Relaxed crystal structures

KMn3O6 (C2/c), relaxed in r2SCAN+U:
{"group": "C2/c", "cell": {"a": 14.224, "b": 5.698, "c": 15.515, "beta": 64.42}, "sites": [["K", "8f", -0.0008, 0.1435, 0.1098], ["Mn", "8f", 0.2392, 0.3753, 0.9234], ["Mn", "8f", 0.2418, 0.1258, 0.4223], ["Mn", "8f", 0.2492, 0.1247, 0.7504], ["O", "8f", 0.1584, 0.1222, 0.9134], ["O", "8f", 0.1604, 0.3733, 0.4112], ["O", "8f", 0.1773, 0.3735, 0.0604], ["O", "8f", 0.1776, 0.1225, 0.5603], ["O", "8f", 0.185, 0.3758, 0.7128], ["O", "8f", 0.1834, 0.1265, 0.2129]]}

Li4Mn3O8 (R-3m), relaxed in r2SCAN+U:
{"group": "R-3m", "cell": {"a": 5.655, "c": 14.99}, "sites": [["Li", "3a", 0, 0, 0], ["Li", "3b", 0, 0, 0.5], ["Li", "6c", 0, 0, 0.3589], ["Mn", "9d", 0.5, 0, 0.5], ["O", "6c", 0, 0, 0.2332], ["O", "18h", 0.1582, 0.8418, 0.0974]]}

Li4Mn3O8 (C2/m), relaxed in r2SCAN+U:
{"group": "C2/m", "cell": {"a": 9.761, "b": 5.717, "c": 5.879, "beta": 125.92}, "sites": [["Li", "2a", 0, 0, 0], ["Li", "2d", 0, 0.5, 0.5], ["Li", "4f", 0.25, 0.25, 0.5], ["Mn", "2b", 0, 0.5, 0], ["Mn", "4e", 0.25, 0.25, 0], ["O", "4i", 0.7418, 0, 0.2159], ["O", "4i", 0.2501, 0, 0.2163], ["O", "8j", 0.9885, 0.2687, 0.2154]]}
